Relaxed structures from a DFT study of Hf(OtBu)4 adsorbed on β-Si3N4(0001) with 6.0 NH2 and 6.0 NH per nm²

They can include metastable forms and reference structures, such as a clean host or a free molecule. Learned potentials proposed many of the starting structures, and made any amorphous part.

A slab (C16H81HfN69O4Si45), relaxed in r2SCAN+rVV10 with the first 60 atoms held:
216
Lattice="13.1581 0 0 -6.5791 11.3953 0 0 0 33" pbc="T T F"
H 10.907 0.976 5
H 6.859 1.361 5
H 1.971 1.461 5
H 4.328 4.775 5
H 0.28 5.159 5
H 8.55 5.26 5
H -2.251 8.573 5
H 6.859 8.957 5
H 1.971 9.058 5
H 4.546 1.866 5.36
H -0.657 2.727 5.36
H 9.268 3.005 5.359
H -2.033 5.664 5.36
H 5.922 6.525 5.36
H 2.689 6.803 5.359
H 4.546 9.463 5.36
H -0.657 10.323 5.36
H -3.89 10.602 5.359
N 8.772 0 6.197
Si 10.487 0.212 6.197
Si 7.731 1.379 6.197
Si 1.52 2.207 6.197
N -0.203 2.392 6.197
N 4.609 2.426 6.197
N 8.752 2.779 6.197
N 2.193 3.798 6.197
Si 3.908 4.011 6.197
Si 1.152 5.177 6.197
Si 8.099 6.006 6.197
N -1.97 6.225 6.197
N 6.376 6.191 6.197
N 2.173 6.577 6.197
N -4.386 7.597 6.197
Si -2.672 7.809 6.197
Si 7.731 8.975 6.197
Si 1.52 9.804 6.197
N -0.203 9.989 6.197
N 4.609 10.023 6.197
N -4.406 10.375 6.197
N 4.386 0 7.649
N 10.985 1.02 7.649
N 1.97 1.372 7.649
N 6.782 1.406 7.649
Si 5.059 1.591 7.649
Si -1.152 2.42 7.649
Si 9.251 3.586 7.649
N -2.193 3.799 7.649
N 4.406 4.818 7.649
N 0.203 5.205 7.649
N 8.549 5.171 7.649
Si -1.52 5.389 7.649
Si 5.427 6.218 7.649
Si 2.672 7.384 7.649
N 4.386 7.597 7.649
N -2.173 8.617 7.649
N 1.97 8.969 7.649
N 6.782 9.003 7.649
Si 5.059 9.188 7.649
Si -1.152 10.017 7.649
Si -3.908 11.183 7.649
N 8.772 0 9.132
Si 10.493 0.2 9.102
Si 7.738 1.391 9.102
Si 1.505 2.208 9.1
N -0.22 2.392 9.095
N 4.617 2.412 9.095
N 8.759 2.793 9.096
N 2.193 3.799 9.13
Si 3.914 3.998 9.1
Si 1.159 5.19 9.1
Si 8.085 6.006 9.104
N -1.963 6.211 9.094
N 6.36 6.191 9.094
N 2.182 6.591 9.095
N -4.386 7.597 9.132
Si -2.665 7.797 9.104
Si 7.738 8.987 9.104
Si 1.505 9.805 9.102
N -0.22 9.987 9.096
N 4.619 10.01 9.096
N -4.398 10.389 9.094
N 10.989 1.003 10.557
N 1.951 1.375 10.553
N 6.795 1.418 10.557
Si 5.075 1.584 10.556
Si -1.167 2.41 10.555
Si 9.242 3.604 10.559
N 10.962 3.799 10.65
N 4.413 4.801 10.553
N 0.215 5.22 10.553
N 8.526 5.176 10.561
Si -1.506 5.386 10.555
Si 5.417 6.208 10.555
Si 2.67 7.402 10.555
N -2.166 8.595 10.56
N 1.953 8.974 10.557
N 6.798 9.02 10.56
Si 5.079 9.186 10.559
Si -1.163 10.001 10.559
Si -3.911 11.197 10.555
N -2.192 11.393 10.65
N 4.388 7.599 10.65
N -0.16 2.423 11.936
N 4.561 2.449 11.937
N 8.751 2.723 11.939
N -2.018 6.247 11.939
N 6.419 6.221 11.939
N 2.178 6.524 11.937
N -0.155 10.016 11.939
N 4.561 10.052 11.939
N -4.401 10.323 11.939
Si 10.476 0.229 12.021
Si 7.722 1.361 12.021
Si 1.534 2.212 12.01
Si 3.896 4.021 12.011
Si 1.148 5.162 12.011
Si 8.114 6.009 12.029
Si -2.681 7.821 12.029
Si 7.726 8.961 12.028
Si 1.539 9.805 12.021
N 8.772 0 12.19
N 2.193 3.799 12.177
N -4.386 7.597 12.187
H 4.138 1.817 12.617
H 9.507 2.682 12.623
H -0.496 3.104 12.617
H -2.453 5.611 12.607
H 2.936 6.475 12.617
H 6.087 6.916 12.607
H 4.147 9.418 12.622
H -3.633 10.263 12.607
H -0.496 10.691 12.622
N 10.918 1.132 13.43
N 6.718 1.292 13.429
N 2.094 1.374 13.413
N 4.342 4.926 13.413
N 0.142 5.096 13.413
N 8.664 5.177 13.429
N -2.236 8.713 13.429
N 6.73 8.901 13.428
N 2.101 8.971 13.429
H 1.784 0.418 13.518
H 5.325 5.136 13.517
H -0.531 5.842 13.518
H 11.898 1.336 13.562
H 6.052 2.039 13.562
H 8.382 4.221 13.58
H 1.787 8.02 13.562
H -1.266 8.947 13.579
H 6.043 9.624 13.578
H 10.486 0.811 14.285
H 7.213 1.079 14.285
H 2.001 1.89 14.276
H 3.943 4.586 14.277
H 0.636 4.919 14.277
H 8.762 5.69 14.294
H -2.73 8.542 14.294
H 7.125 8.559 14.293
H 2.038 9.506 14.284
H -2.312 4.442 14.746
H 4.997 7.381 14.737
H -2.701 10.975 14.733
H 6.256 5.275 15.544
H -1.128 6.598 15.533
H -5.158 10.927 15.536
C -2.31 4.085 15.776
C 4.686 7.568 15.764
C -2.387 11.157 15.761
H 4.32 0.839 15.891
H -1.441 3.437 15.909
H 9.945 3.49 15.933
H 3.686 7.147 15.898
H 4.629 8.649 15.912
H -1.42 10.672 15.913
C 5.829 5.458 16.532
C -1.065 6.144 16.523
C -4.788 11.21 16.523
H 1.813 0.905 16.594
H 4.871 4.938 16.605
H -0.131 5.581 16.595
O -3.447 6.034 16.583
O 6.94 7.569 16.578
O -3.503 9.2 16.578
C -2.273 5.244 16.765
C 5.664 6.958 16.76
C -3.403 10.612 16.756
Hf -4.391 7.602 17.224
H 6.507 5.035 17.279
H -1.039 6.948 17.264
H -5.493 10.832 17.271
C -2.269 4.716 18.196
C 5.201 7.233 18.189
C -2.938 10.882 18.184
H 3.736 0.56 18.366
H -1.387 4.099 18.381
H 9.998 4.111 18.375
H 4.222 6.785 18.374
H 5.129 8.309 18.359
H -1.968 10.413 18.358
H -2.267 5.546 18.906
H 5.914 6.817 18.904
H -3.655 10.472 18.9
O -4.392 7.609 19.133
C -4.396 7.615 20.55
H 6.752 8.4 20.646
H 9.089 5.483 20.663
H 7.382 5.957 20.667
H -2.269 7.25 20.668
H -2.711 8.965 20.651
H -5.143 9.641 20.65
C 8.376 6.221 21.033
C -2.994 7.982 21.029
C 7.745 8.65 21.02
H 8.365 6.178 22.124
H -2.95 8.002 22.119
H 7.707 8.688 22.111

A slab (C16H81HfN69O4Si45), relaxed in r2SCAN+rVV10 with the first 60 atoms held:
216
Lattice="13.1581 0 0 -6.5791 11.3953 0 0 0 33" pbc="T T F"
H 10.907 0.976 5
H 6.859 1.361 5
H 1.971 1.461 5
H 4.328 4.775 5
H 0.28 5.159 5
H 8.55 5.26 5
H -2.251 8.573 5
H 6.859 8.957 5
H 1.971 9.058 5
H 4.546 1.866 5.36
H -0.657 2.727 5.36
H 9.268 3.005 5.359
H -2.033 5.664 5.36
H 5.922 6.525 5.36
H 2.689 6.803 5.359
H 4.546 9.463 5.36
H -0.657 10.323 5.36
H -3.89 10.602 5.359
N 8.772 0 6.197
Si 10.487 0.212 6.197
Si 7.731 1.379 6.197
Si 1.52 2.207 6.197
N -0.203 2.392 6.197
N 4.609 2.426 6.197
N 8.752 2.779 6.197
N 2.193 3.798 6.197
Si 3.908 4.011 6.197
Si 1.152 5.177 6.197
Si 8.099 6.006 6.197
N -1.97 6.225 6.197
N 6.376 6.191 6.197
N 2.173 6.577 6.197
N -4.386 7.597 6.197
Si -2.672 7.809 6.197
Si 7.731 8.975 6.197
Si 1.52 9.804 6.197
N -0.203 9.989 6.197
N 4.609 10.023 6.197
N -4.406 10.375 6.197
N 4.386 0 7.649
N 10.985 1.02 7.649
N 1.97 1.372 7.649
N 6.782 1.406 7.649
Si 5.059 1.591 7.649
Si -1.152 2.42 7.649
Si 9.251 3.586 7.649
N -2.193 3.799 7.649
N 4.406 4.818 7.649
N 0.203 5.205 7.649
N 8.549 5.171 7.649
Si -1.52 5.389 7.649
Si 5.427 6.218 7.649
Si 2.672 7.384 7.649
N 4.386 7.597 7.649
N -2.173 8.617 7.649
N 1.97 8.969 7.649
N 6.782 9.003 7.649
Si 5.059 9.188 7.649
Si -1.152 10.017 7.649
Si -3.908 11.183 7.649
N 8.773 0 9.131
Si 10.494 0.2 9.101
Si 7.739 1.391 9.1
Si 1.506 2.208 9.103
N -0.219 2.393 9.094
N 4.617 2.412 9.095
N 8.761 2.793 9.095
N 2.193 3.799 9.132
Si 3.914 3.998 9.104
Si 1.159 5.189 9.104
Si 8.084 6.007 9.102
N -1.96 6.212 9.096
N 6.359 6.189 9.096
N 2.182 6.59 9.094
N -4.386 7.597 9.132
Si -2.665 7.797 9.102
Si 7.738 8.988 9.102
Si 1.506 9.805 9.101
N -0.219 9.989 9.095
N 4.618 10.009 9.095
N -4.399 10.39 9.095
N 4.385 0 10.649
N 10.993 1.002 10.555
N 1.948 1.377 10.559
N 6.796 1.421 10.554
Si 5.075 1.586 10.555
Si -1.163 2.41 10.555
Si 9.249 3.605 10.555
N -2.191 3.802 10.649
N 4.413 4.795 10.561
N 0.22 5.224 10.561
N 8.532 5.176 10.557
Si -1.499 5.389 10.559
Si 5.415 6.202 10.558
Si 2.669 7.399 10.555
N 4.387 7.595 10.649
N -2.169 8.6 10.557
N 1.952 8.972 10.555
N 6.795 9.016 10.558
Si 5.076 9.181 10.556
Si -1.165 10.006 10.555
Si -3.914 11.2 10.557
N -0.16 2.426 11.938
N 4.561 2.446 11.938
N 8.76 2.726 11.935
N 6.424 6.22 11.938
N -2.02 6.253 11.939
N 2.182 6.524 11.938
N -0.159 10.02 11.938
N 4.562 10.046 11.938
N -4.404 10.319 11.938
Si 10.477 0.224 12.015
Si 7.73 1.365 12.013
Si 1.535 2.212 12.024
Si 3.899 4.02 12.029
Si 1.149 5.164 12.028
Si 8.117 6.008 12.02
Si -2.683 7.826 12.021
Si 7.723 8.959 12.021
Si 1.535 9.808 12.014
N 8.774 0 12.181
N 2.193 3.798 12.188
N -4.386 7.598 12.19
H 4.143 1.812 12.617
H 9.515 2.681 12.618
H -0.49 3.124 12.605
H -2.438 5.62 12.62
H 2.949 6.464 12.607
H 6.08 6.89 12.624
H 4.143 9.413 12.62
H -3.65 10.279 12.622
H -0.496 10.702 12.616
N 10.926 1.126 13.42
N 6.731 1.3 13.418
N 2.077 1.366 13.425
N 4.346 4.911 13.427
N 0.148 5.109 13.424
N 8.678 5.173 13.428
N -2.241 8.729 13.431
N 6.723 8.894 13.432
N 2.091 8.968 13.42
H 1.757 0.416 13.541
H 11.909 1.337 13.526
H 1.778 8.013 13.527
H 6.058 2.042 13.551
H 8.363 4.222 13.56
H 5.318 5.137 13.573
H -0.542 5.832 13.557
H -1.259 8.928 13.563
H 6.054 9.639 13.566
H 10.523 0.79 14.284
H 7.216 1.078 14.276
H 2.084 1.875 14.3
H 3.863 4.725 14.296
H 0.538 4.79 14.299
H 8.618 5.707 14.283
H -2.67 8.397 14.284
H 7.215 8.677 14.287
H 2.002 9.486 14.283
H -1.678 3.686 14.721
H 3.88 7.163 14.744
H 4.212 0.827 14.818
H -0.518 1.632 15.74
C -1.999 3.987 15.718
H 1.511 7.236 15.742
C 4.29 7.257 15.749
C 4.645 0.868 15.817
H -2.014 5.078 15.757
H 5.23 6.701 15.787
H -4.452 11.166 15.763
H 5.292 1.746 15.881
H 10.141 3.621 15.873
H 4.506 8.313 15.931
H -1.325 11.368 15.961
O 0.238 3.984 16.588
O 3.103 5.331 16.565
C -0.961 1.918 16.697
O 2.822 2.162 16.651
C 1.975 7.435 16.709
H 11.215 1.447 16.786
C -1.066 3.438 16.79
C 3.323 6.724 16.799
H 2.09 8.515 16.829
C -3.993 11.179 16.752
C 3.552 0.959 16.871
H -3.466 10.234 16.899
Hf 2.06 3.834 17.244
H -0.323 1.531 17.498
H 1.301 7.074 17.492
H -4.783 11.258 17.503
C -1.549 3.859 18.175
H -1.588 4.948 18.243
C 3.924 6.885 18.193
C 4.159 1.013 18.27
H 4.867 6.337 18.259
H 4.83 1.872 18.355
H 10.613 3.461 18.379
H 4.117 7.937 18.415
H 4.73 0.107 18.483
H -0.864 3.491 18.942
H 3.24 6.49 18.947
H 3.373 1.113 19.021
O 2.014 3.872 19.152
C 2.011 3.906 20.569
H 3.934 4.889 20.649
H 0.197 5.077 20.629
H 1.681 6.043 20.637
H 1.903 1.753 20.729
H 0.325 2.558 20.723
H 4.017 3.12 20.703
C 3.457 3.992 21.046
C 1.216 5.13 21.014
C 1.354 2.628 21.081
H 3.504 4.027 22.137
H 1.175 5.19 22.103
H 1.341 2.611 22.172

A slab (C16H81HfN69O4Si45), relaxed in r2SCAN+rVV10 with the first 60 atoms held:
216
Lattice="13.1581 0 0 -6.5791 11.3953 0 0 0 33" pbc="T T F"
H 10.907 0.976 5
H 6.859 1.361 5
H 1.971 1.461 5
H 4.328 4.775 5
H 0.28 5.159 5
H 8.55 5.26 5
H -2.251 8.573 5
H 6.859 8.957 5
H 1.971 9.058 5
H 4.546 1.866 5.36
H -0.657 2.727 5.36
H 9.268 3.005 5.359
H -2.033 5.664 5.36
H 5.922 6.525 5.36
H 2.689 6.803 5.359
H 4.546 9.463 5.36
H -0.657 10.323 5.36
H -3.89 10.602 5.359
N 8.772 0 6.197
Si 10.487 0.212 6.197
Si 7.731 1.379 6.197
Si 1.52 2.207 6.197
N -0.203 2.392 6.197
N 4.609 2.426 6.197
N 8.752 2.779 6.197
N 2.193 3.798 6.197
Si 3.908 4.011 6.197
Si 1.152 5.177 6.197
Si 8.099 6.006 6.197
N -1.97 6.225 6.197
N 6.376 6.191 6.197
N 2.173 6.577 6.197
N -4.386 7.597 6.197
Si -2.672 7.809 6.197
Si 7.731 8.975 6.197
Si 1.52 9.804 6.197
N -0.203 9.989 6.197
N 4.609 10.023 6.197
N -4.406 10.375 6.197
N 4.386 0 7.649
N 10.985 1.02 7.649
N 1.97 1.372 7.649
N 6.782 1.406 7.649
Si 5.059 1.591 7.649
Si -1.152 2.42 7.649
Si 9.251 3.586 7.649
N -2.193 3.799 7.649
N 4.406 4.818 7.649
N 0.203 5.205 7.649
N 8.549 5.171 7.649
Si -1.52 5.389 7.649
Si 5.427 6.218 7.649
Si 2.672 7.384 7.649
N 4.386 7.597 7.649
N -2.173 8.617 7.649
N 1.97 8.969 7.649
N 6.782 9.003 7.649
Si 5.059 9.188 7.649
Si -1.152 10.017 7.649
Si -3.908 11.183 7.649
N 8.772 0 9.129
Si 10.493 0.2 9.099
Si 7.738 1.391 9.099
Si 1.506 2.208 9.104
N -0.218 2.394 9.095
N 4.615 2.413 9.095
N 8.76 2.793 9.095
N 2.193 3.798 9.132
Si 3.914 3.999 9.104
Si 1.158 5.188 9.104
Si 8.085 6.007 9.103
N -1.962 6.212 9.095
N 6.36 6.19 9.096
N 2.182 6.589 9.095
N -4.386 7.597 9.132
Si -2.665 7.797 9.103
Si 7.738 8.987 9.103
Si 1.505 9.805 9.099
N -0.22 9.988 9.095
N 4.618 10.01 9.095
N -4.399 10.389 9.096
N 6.792 1.421 10.55
N 4.385 -0.001 10.65
N 10.992 1.005 10.55
N 1.949 1.375 10.56
Si 5.072 1.586 10.556
Si -1.163 2.411 10.556
Si 9.245 3.603 10.557
N -2.194 3.8 10.649
N 4.413 4.799 10.56
N 0.216 5.221 10.56
N 8.53 5.176 10.559
Si -1.504 5.387 10.558
Si 5.417 6.206 10.558
Si 2.669 7.398 10.556
N 4.387 7.596 10.65
N -2.169 8.598 10.559
N 1.953 8.97 10.55
N 6.796 9.016 10.559
Si 5.076 9.184 10.557
Si -1.164 10.004 10.557
Si -3.913 11.198 10.558
N -0.16 2.424 11.941
N 4.56 2.448 11.941
N 8.75 2.726 11.937
N -2.019 6.249 11.942
N 6.421 6.221 11.942
N 2.178 6.523 11.941
N -0.157 10.013 11.937
N 4.564 10.051 11.938
N -4.402 10.321 11.942
Si 10.474 0.227 12.007
Si 7.725 1.361 12.007
Si 1.536 2.21 12.024
Si 3.897 4.024 12.024
Si 1.146 5.162 12.024
Si 8.115 6.007 12.023
Si -2.682 7.823 12.023
Si 7.723 8.96 12.023
Si 1.538 9.808 12.007
N 8.772 0 12.166
N 2.193 3.799 12.179
N -4.386 7.597 12.189
H 4.125 1.816 12.614
H 9.51 2.668 12.616
H -0.49 3.118 12.613
H -2.444 5.616 12.62
H 2.944 6.463 12.614
H 6.085 6.906 12.619
H 4.134 9.422 12.616
H -3.642 10.269 12.619
H -0.488 10.7 12.616
N 10.899 1.144 13.405
N 6.719 1.271 13.406
N 2.1 1.385 13.434
N 4.329 4.925 13.434
N 0.149 5.086 13.434
N 8.676 5.172 13.431
N -2.239 8.727 13.431
N 6.72 8.892 13.431
N 2.119 8.981 13.405
H 11.876 1.368 13.524
H 6.038 2.006 13.526
H 1.823 8.023 13.524
H 1.82 0.421 13.55
H 8.365 4.22 13.559
H 5.303 5.164 13.551
H -0.544 5.811 13.552
H -1.258 8.931 13.56
H 6.052 9.639 13.56
H 10.493 0.806 14.266
H 7.216 1.089 14.266
H 1.999 1.902 14.299
H 3.929 4.582 14.299
H 0.647 4.911 14.299
H 8.603 5.704 14.287
H -2.663 8.398 14.287
H 7.217 8.689 14.287
H 2.028 9.501 14.266
H 4.384 1.463 15.142
H 3.125 6.874 15.148
H 0.043 0.697 15.207
H -0.946 3.067 15.151
H 5.952 3.493 15.222
H 0.582 7.21 15.221
H 5.531 0.516 16.098
H 10.835 2.533 16.122
H 3.365 8.334 16.116
H 11.872 0.102 16.217
C -0.308 0.588 16.234
C 4.698 1.22 16.158
H 7.131 2.621 16.216
C -1.299 2.91 16.171
C 6.224 3.229 16.245
C 3.175 7.26 16.168
C 0.67 7.571 16.247
H 0.743 8.661 16.225
H 3.862 0.723 16.658
H -1.311 3.88 16.676
H 4.022 6.783 16.667
H 6.441 4.15 16.791
H -0.236 7.295 16.789
H -6.189 11.337 16.77
C -0.384 1.948 16.921
O 0.925 2.502 16.929
C 5.083 2.48 16.925
O 3.954 3.343 16.949
O 1.709 5.545 16.941
C 1.888 6.955 16.927
Hf 2.193 3.795 17.597
H 11.304 1.364 18.41
H 6.322 1.47 18.396
C -0.847 1.783 18.367
C 5.46 2.14 18.365
C 1.988 7.441 18.371
H 2.135 8.523 18.412
H -0.168 1.119 18.905
H 4.621 1.649 18.866
H -0.853 2.753 18.872
H 5.706 3.05 18.915
H 2.832 6.959 18.872
H 1.076 7.192 18.916
O 2.179 3.789 19.511
C 2.187 3.792 20.926
H 2.301 1.637 21.012
H 0.264 4.77 21.018
H 3.997 4.968 20.997
H 0.652 2.278 21.073
H 4.267 3.218 21.052
H 1.644 5.879 21.062
C 1.677 2.438 21.411
C 3.619 4.025 21.398
C 1.273 4.914 21.409
H 1.696 2.384 22.501
H 3.667 4.067 22.487
H 1.224 4.932 22.499

A slab (C16H81HfN69O4Si45), relaxed in r2SCAN+rVV10 with the first 60 atoms held:
216
Lattice="13.1581 0 0 -6.5791 11.3953 0 0 0 33" pbc="T T F"
H 10.907 0.976 5
H 6.859 1.361 5
H 1.971 1.461 5
H 4.328 4.775 5
H 0.28 5.159 5
H 8.55 5.26 5
H -2.251 8.573 5
H 6.859 8.957 5
H 1.971 9.058 5
H 4.546 1.866 5.36
H -0.657 2.727 5.36
H 9.268 3.005 5.359
H -2.033 5.664 5.36
H 5.922 6.525 5.36
H 2.689 6.803 5.359
H 4.546 9.463 5.36
H -0.657 10.323 5.36
H -3.89 10.602 5.359
N 8.772 0 6.197
Si 10.487 0.212 6.197
Si 7.731 1.379 6.197
Si 1.52 2.207 6.197
N -0.203 2.392 6.197
N 4.609 2.426 6.197
N 8.752 2.779 6.197
N 2.193 3.798 6.197
Si 3.908 4.011 6.197
Si 1.152 5.177 6.197
Si 8.099 6.006 6.197
N -1.97 6.225 6.197
N 6.376 6.191 6.197
N 2.173 6.577 6.197
N -4.386 7.597 6.197
Si -2.672 7.809 6.197
Si 7.731 8.975 6.197
Si 1.52 9.804 6.197
N -0.203 9.989 6.197
N 4.609 10.023 6.197
N -4.406 10.375 6.197
N 4.386 0 7.649
N 10.985 1.02 7.649
N 1.97 1.372 7.649
N 6.782 1.406 7.649
Si 5.059 1.591 7.649
Si -1.152 2.42 7.649
Si 9.251 3.586 7.649
N -2.193 3.799 7.649
N 4.406 4.818 7.649
N 0.203 5.205 7.649
N 8.549 5.171 7.649
Si -1.52 5.389 7.649
Si 5.427 6.218 7.649
Si 2.672 7.384 7.649
N 4.386 7.597 7.649
N -2.173 8.617 7.649
N 1.97 8.969 7.649
N 6.782 9.003 7.649
Si 5.059 9.188 7.649
Si -1.152 10.017 7.649
Si -3.908 11.183 7.649
N 8.771 0 9.125
Si 10.491 0.2 9.1
Si 7.741 1.391 9.1
Si 1.506 2.208 9.104
N -0.218 2.395 9.089
N 4.622 2.414 9.1
N 8.758 2.795 9.093
N 2.197 3.8 9.129
Si 3.916 3.998 9.108
Si 1.159 5.185 9.102
Si 8.081 6.006 9.104
N -1.959 6.211 9.095
N 6.353 6.184 9.104
N 2.187 6.586 9.101
N 8.771 7.595 9.127
Si -2.665 7.794 9.101
Si 7.741 8.989 9.098
Si 1.507 9.806 9.101
N -0.218 9.983 9.094
N 4.615 10.008 9.094
N -4.4 10.392 9.093
N 10.988 1.003 10.55
Si 5.085 1.57 10.549
Si -1.172 2.414 10.542
N 1.95 1.386 10.558
N 6.802 1.419 10.556
Si 9.244 3.607 10.553
N 10.96 3.805 10.636
N 4.417 4.783 10.589
N 0.223 5.208 10.556
N 8.516 5.175 10.561
Si -1.498 5.386 10.557
Si 5.413 6.201 10.57
Si 2.669 7.405 10.556
N -2.169 8.591 10.556
N 1.961 8.981 10.557
N 6.797 9.014 10.55
Si 5.079 9.184 10.552
Si -1.166 9.995 10.553
Si -3.912 11.211 10.551
N -2.19 11.388 10.637
N 4.389 7.595 10.654
N -0.172 2.424 11.912
N 4.567 2.412 11.947
N 8.759 2.728 11.932
N -2.015 6.249 11.938
N 2.16 6.526 11.932
N -0.16 10.009 11.933
N 4.561 10.051 11.93
N -4.386 10.319 11.921
Si 10.485 0.233 12.019
Si 7.732 1.368 12.021
Si 1.512 2.204 12.041
Si 3.884 3.962 12.026
Si 1.14 5.157 12.031
Si 8.113 6.005 12.029
N 6.403 6.213 11.974
Si -2.686 7.818 12.022
Si 7.735 8.972 12.007
Si 1.534 9.817 12.016
N 8.783 0.002 12.175
N 2.193 3.797 12.186
N 8.764 7.596 12.18
H 9.506 2.703 12.625
H -0.546 3.027 12.639
H -2.423 5.615 12.624
H 6.112 6.954 12.615
H 4.2 9.416 12.637
H -3.638 10.284 12.612
H -0.492 10.693 12.614
H 4.24 1.773 12.666
H 2.589 6.884 12.775
N 10.932 1.117 13.433
N 6.759 1.271 13.424
H 5.454 4.976 13.377
N 0.172 5.112 13.441
N 8.679 5.169 13.425
N -2.253 8.72 13.426
N 6.728 8.951 13.402
H 1.661 0.424 13.549
N 1.865 1.408 13.489
N 2.035 8.975 13.452
H 6.084 9.723 13.504
H 11.912 1.285 13.615
H 6.011 1.91 13.636
H 8.359 4.221 13.564
N 4.508 4.621 13.578
H -0.534 5.803 13.633
H -1.279 8.935 13.583
H 1.456 8.2 13.748
H 4.006 5.473 13.836
H 2.587 1.687 14.149
H 2.188 9.589 14.241
H 10.44 0.858 14.276
H 7.21 0.964 14.271
H 0.528 4.65 14.261
H 8.609 5.693 14.286
H -2.717 8.45 14.282
H 7.218 8.78 14.269
H 4.85 7.627 14.493
H -3.617 10.793 14.847
H -1.185 10.981 14.881
O 4.074 1.863 15.405
H 7.279 7.302 15.533
C 4.464 7.691 15.512
H 3.463 7.25 15.55
H 0.988 3.181 15.669
H 8.808 3.495 15.738
Hf 4.698 3.782 15.799
H 4.378 8.752 15.764
H 1.22 5.825 15.87
C -3.699 11.177 15.865
C -1.225 11.27 15.932
H 1.94 0.327 15.965
O 5.457 5.604 16.08
H 6.224 0.483 16.172
C 4.08 0.671 16.201
H 8.018 4.96 16.357
C 5.379 6.946 16.486
C 6.794 7.531 16.485
H -3.722 10.322 16.545
H -1.203 10.365 16.547
O 6.321 2.985 16.57
C 8.48 4.014 16.641
H 6.788 8.614 16.637
H 8.341 1.289 16.768
C 0.932 3.203 16.76
O 3.093 4.245 16.769
C 1.204 5.687 16.953
H 1.28 2.232 17.114
H -0.112 3.324 17.061
H 9.359 4.216 17.259
C 1.799 4.327 17.327
H 0.17 5.766 17.297
H 7.387 7.076 17.281
C 7.459 3.164 17.391
H 1.778 6.497 17.405
C 4.011 1.03 17.689
C 8.056 1.79 17.697
H 3.094 1.577 17.906
H 3.827 6.536 17.924
C 4.793 7.039 17.896
H 4.862 1.649 17.972
H 7.333 1.162 18.22
H 4.662 8.081 18.195
H 4.023 0.125 18.302
H 8.948 1.886 18.321
H 6.617 4.83 18.459
H 5.449 6.556 18.621
C 7.043 3.853 18.688
C 1.905 4.211 18.845
H 2.352 3.256 19.125
H 6.287 3.259 19.207
H 2.533 5.011 19.241
H 0.919 4.281 19.309
H 7.896 3.988 19.357

The free adsorbate (C16H36HfO4), relaxed in r2SCAN+rVV10:
57
C16H36HfO4
Hf -0.013 -0.011 -0.169
C 1.386 3.662 0.234
C 0.992 3.003 -1.085
C 2.151 3.046 -2.077
C -0.247 3.671 -1.674
O 0.687 1.65 -0.828
H 1.634 4.715 0.09
H 0.561 3.593 0.945
H 2.253 3.154 0.661
H 3.019 2.532 -1.66
H 2.432 4.075 -2.307
H 1.868 2.546 -3.005
H -0.545 3.163 -2.593
H -0.057 4.722 -1.901
H -1.076 3.613 -0.966
C 2.538 -3.085 0.194
C 2.113 -2.38 -1.091
C 1.549 -3.382 -2.094
C 3.282 -1.609 -1.696
O 1.093 -1.46 -0.77
H 1.686 -3.603 0.637
H 3.327 -3.814 0.001
H 2.909 -2.353 0.915
H 1.223 -2.863 -2.997
H 2.3 -4.124 -2.371
H 0.689 -3.898 -1.664
H 2.955 -1.075 -2.59
H 3.661 -0.878 -0.979
H 4.097 -2.282 -1.97
C 1.185 0.904 3.603
C 0.008 0.043 3.155
C 0.173 -1.394 3.64
C -1.311 0.632 3.65
O -0.017 0.033 1.745
H 1.246 0.95 4.692
H 2.119 0.489 3.22
H 1.074 1.918 3.216
H 1.099 -1.817 3.246
H -0.661 -2.005 3.289
H 0.204 -1.44 4.73
H -1.344 0.657 4.74
H -1.43 1.65 3.274
H -2.147 0.031 3.288
C -3.698 0.298 -2.135
C -3.121 -0.673 -1.109
C -3.057 -2.086 -1.681
C -3.941 -0.648 0.178
O -1.809 -0.258 -0.803
H -4.72 0.023 -2.403
H -3.704 1.311 -1.729
H -3.087 0.294 -3.039
H -4.053 -2.45 -1.942
H -2.62 -2.767 -0.948
H -2.434 -2.099 -2.576
H -4.972 -0.96 -0.005
H -3.951 0.36 0.596
H -3.499 -1.322 0.914
